Relaxed structures: I4/mmm Na2HgO2(110) on Pnma GeS(100)

2 cells of Na2HgO2(110) on 4 of GeS(100), with [1-1-1] along [010]; the film is strained by +3.0% and −2.2% in the plane and −0.3% along its normal. The learned potential PET-MAD placed the film on the substrate, for up to three pairs of terminations. DFT then relaxed up to 6 Å on each side of the interface, with the rest of the substrate held and the rest of the film rigid, and the same atoms of each slab alone.

The interface (40 Ge, 16 Hg, 32 Na, 32 O and 40 S atoms), relaxed in r2SCAN+rVV10:
160
Lattice="-7.2042 0 0 -3.6021 -8.8186 0 0 0 57.6" pbc="T T F"
Ge -8.105 -6.173 7.056
Ge -4.503 -6.173 7.056
Ge -4.503 -1.763 7.056
Ge -0.901 -1.763 7.056
S -6.301 -4.572 7.366
S -2.699 -4.572 7.366
S -6.301 -0.163 7.366
S -2.699 -0.163 7.366
S -8.101 -6.763 9.398
S -4.499 -6.763 9.398
S -8.101 -2.353 9.398
S -4.499 -2.353 9.398
Ge -9.902 -8.361 9.699
Ge -6.3 -8.361 9.699
Ge -6.3 -3.952 9.699
Ge -2.698 -3.952 9.699
Ge -8.105 -4.988 12.42
Ge -4.503 -4.988 12.42
Ge -4.503 -0.579 12.42
Ge -0.9 -0.579 12.42
S -6.304 -6.584 12.716
S -2.702 -6.584 12.716
S -6.304 -2.174 12.716
S -2.702 -2.174 12.716
S -8.105 -8.788 14.785
S -4.503 -8.788 14.785
S -8.105 -4.379 14.785
S -4.503 -4.379 14.785
Ge -9.906 -7.193 15.081
Ge -6.304 -7.193 15.081
Ge -6.304 -2.784 15.081
Ge -2.702 -2.784 15.081
Ge -8.105 -6.035 17.68
Ge -4.503 -6.035 17.68
Ge -4.503 -1.626 17.68
Ge -0.9 -1.626 17.68
S -6.304 -4.44 17.975
S -2.702 -4.44 17.975
S -6.304 -0.03 17.975
S -2.702 -0.03 17.975
S -8.105 -6.644 20.045
S -4.503 -6.644 20.045
S -8.105 -2.235 20.045
S -4.503 -2.235 20.045
Ge -9.906 -8.239 20.34
Ge -6.304 -8.239 20.34
Ge -6.304 -3.83 20.34
Ge -2.702 -3.83 20.34
Ge -8.105 -4.988 22.939
Ge -4.503 -4.988 22.939
Ge -4.503 -0.579 22.939
Ge -0.9 -0.579 22.939
S -6.304 -6.584 23.235
S -2.702 -6.584 23.235
S -6.304 -2.174 23.235
S -2.702 -2.174 23.235
S -8.105 -8.788 25.304
S -4.503 -8.788 25.304
S -8.105 -4.379 25.304
S -4.503 -4.379 25.304
Ge -9.906 -7.193 25.6
Ge -6.304 -7.193 25.6
Ge -6.304 -2.784 25.6
Ge -2.702 -2.784 25.6
Ge -8.143 -5.989 28.171
Ge -4.465 -5.993 28.239
Ge -4.492 -1.723 28.326
Ge -0.927 -1.751 28.409
S -2.707 -4.457 28.462
S -6.311 -4.405 28.605
S -6.313 -0.121 28.613
S -2.699 -0.116 28.571
S -8.095 -6.653 30.527
S -4.5 -6.681 30.629
S -4.517 -2.286 30.719
S -8.103 -2.247 30.815
Ge -9.872 -8.225 30.888
Ge -6.323 -8.244 30.852
Ge -6.327 -3.875 30.924
Ge -2.725 -3.833 31.361
O -2.874 -3.371 33.288
Na -3.472 -5.921 33.748
Hg -4.781 -2.765 33.71
Na -1.544 -1.326 33.687
O -4.74 -7.863 33.929
Hg -6.626 -7.236 33.872
Na -7.899 -4.289 33.918
Na -9.772 -8.66 33.961
O -8.504 -6.605 33.953
O -6.635 -2.222 34.044
O -3.851 -5.586 36.137
O -2.102 -1.341 36.145
Na -4.434 -8.01 36.237
Hg -5.739 -4.981 36.201
Hg -3.956 -0.639 36.212
O -9.415 -8.767 36.293
Na -8.865 -6.443 36.255
O -7.625 -4.372 36.271
Na -2.597 -3.615 36.296
Na -7.072 -2.023 36.284
Na -9.787 -8.599 38.611
O -4.818 -7.962 38.613
Hg -6.663 -7.216 38.612
O -8.511 -6.478 38.61
Na -3.545 -5.844 38.611
Na -7.986 -4.19 38.611
O -3.017 -3.552 38.613
Hg -4.862 -2.807 38.612
O -6.71 -2.068 38.61
Na -1.744 -1.434 38.611
O -9.412 -8.682 40.972
Na -4.445 -8.048 40.973
Na -8.886 -6.394 40.973
O -3.917 -5.757 40.974
Hg -5.763 -5.012 40.973
O -7.611 -4.273 40.972
Na -2.644 -3.639 40.973
Na -7.085 -1.985 40.973
O -2.116 -1.348 40.974
Hg -3.962 -0.602 40.973
Na -9.787 -8.599 43.334
O -4.818 -7.962 43.335
Hg -6.663 -7.216 43.334
O -8.511 -6.478 43.333
Na -3.545 -5.844 43.334
Na -7.986 -4.19 43.334
O -3.017 -3.552 43.335
Hg -4.862 -2.807 43.334
O -6.71 -2.068 43.333
Na -1.744 -1.434 43.334
O -9.412 -8.682 45.695
Na -4.445 -8.048 45.696
Na -8.886 -6.394 45.695
O -3.917 -5.757 45.697
Hg -5.763 -5.012 45.696
O -7.611 -4.273 45.695
Na -2.644 -3.639 45.696
Na -7.085 -1.985 45.695
O -2.116 -1.348 45.697
Hg -3.962 -0.602 45.696
Na -9.785 -8.635 48.06
O -4.789 -7.879 48.061
Hg -6.663 -7.219 48.066
O -8.539 -6.562 48.058
Na -3.545 -5.808 48.062
Na -7.984 -4.226 48.06
O -2.988 -3.47 48.061
Hg -4.862 -2.809 48.066
O -6.738 -2.153 48.058
Na -1.743 -1.399 48.062
Na -4.383 -8.007 50.407
Na -8.94 -6.439 50.405
Na -2.582 -3.598 50.407
Na -7.139 -2.03 50.405
O -9.439 -8.805 50.452
O -3.883 -5.642 50.46
Hg -5.758 -5.013 50.517
O -7.638 -4.396 50.452
O -2.082 -1.233 50.46
Hg -3.957 -0.604 50.517

The strained slab of I4/mmm Na2HgO2(110) alone (16 Hg, 32 Na and 32 O atoms), relaxed in r2SCAN+rVV10:
80
Lattice="-7.2042 0 0 -3.6021 -8.8186 0 0 0 30.24" pbc="T T F"
O -4.779 -7.866 6.824
Hg -6.653 -7.242 6.79
O -8.527 -6.619 6.825
O -2.977 -3.456 6.824
Hg -4.851 -2.833 6.79
O -6.726 -2.21 6.825
Na -9.834 -8.663 6.866
Na -3.472 -5.822 6.867
Na -8.032 -4.254 6.866
Na -1.671 -1.413 6.867
O -9.426 -8.791 9.207
Na -4.438 -8.029 9.215
Na -8.87 -6.455 9.215
O -3.883 -5.692 9.207
Hg -5.754 -5.036 9.206
O -7.625 -4.382 9.207
Na -2.638 -3.619 9.215
Na -7.07 -2.047 9.215
O -2.082 -1.282 9.207
Hg -3.953 -0.627 9.206
Na -9.777 -8.621 11.579
O -4.807 -7.984 11.581
Hg -6.653 -7.238 11.58
O -8.501 -6.499 11.578
Na -3.534 -5.866 11.579
Na -7.976 -4.212 11.579
O -3.006 -3.574 11.581
Hg -4.852 -2.829 11.58
O -6.7 -2.09 11.578
Na -1.733 -1.456 11.579
O -9.402 -8.704 13.94
Na -4.435 -8.07 13.941
Na -8.876 -6.416 13.941
O -3.907 -5.779 13.942
Hg -5.752 -5.034 13.941
O -7.601 -4.295 13.94
Na -2.634 -3.661 13.941
Na -7.075 -2.007 13.941
O -2.106 -1.37 13.942
Hg -3.951 -0.624 13.941
Na -9.777 -8.621 16.302
O -4.807 -7.984 16.303
Hg -6.653 -7.238 16.302
O -8.501 -6.499 16.301
Na -3.534 -5.866 16.302
Na -7.976 -4.212 16.302
O -3.006 -3.574 16.303
Hg -4.852 -2.829 16.302
O -6.7 -2.09 16.301
Na -1.733 -1.456 16.302
O -9.402 -8.704 18.662
Na -4.435 -8.07 18.663
Na -8.876 -6.416 18.663
O -3.907 -5.779 18.665
Hg -5.752 -5.034 18.664
O -7.601 -4.295 18.662
Na -2.634 -3.661 18.663
Na -7.075 -2.007 18.663
O -2.106 -1.37 18.665
Hg -3.951 -0.624 18.664
Na -9.775 -8.657 21.028
O -4.778 -7.901 21.029
Hg -6.652 -7.241 21.034
O -8.529 -6.584 21.026
Na -3.534 -5.83 21.03
Na -7.974 -4.248 21.028
O -2.977 -3.491 21.029
Hg -4.851 -2.831 21.034
O -6.728 -2.175 21.026
Na -1.733 -1.421 21.03
Na -4.373 -8.029 23.375
Na -8.93 -6.461 23.372
O -3.873 -5.664 23.428
O -7.628 -4.417 23.42
Na -2.572 -3.62 23.375
Na -7.129 -2.052 23.372
O -2.071 -1.255 23.428
O -5.827 -0.008 23.42
Hg -5.748 -5.035 23.485
Hg -3.947 -0.626 23.485
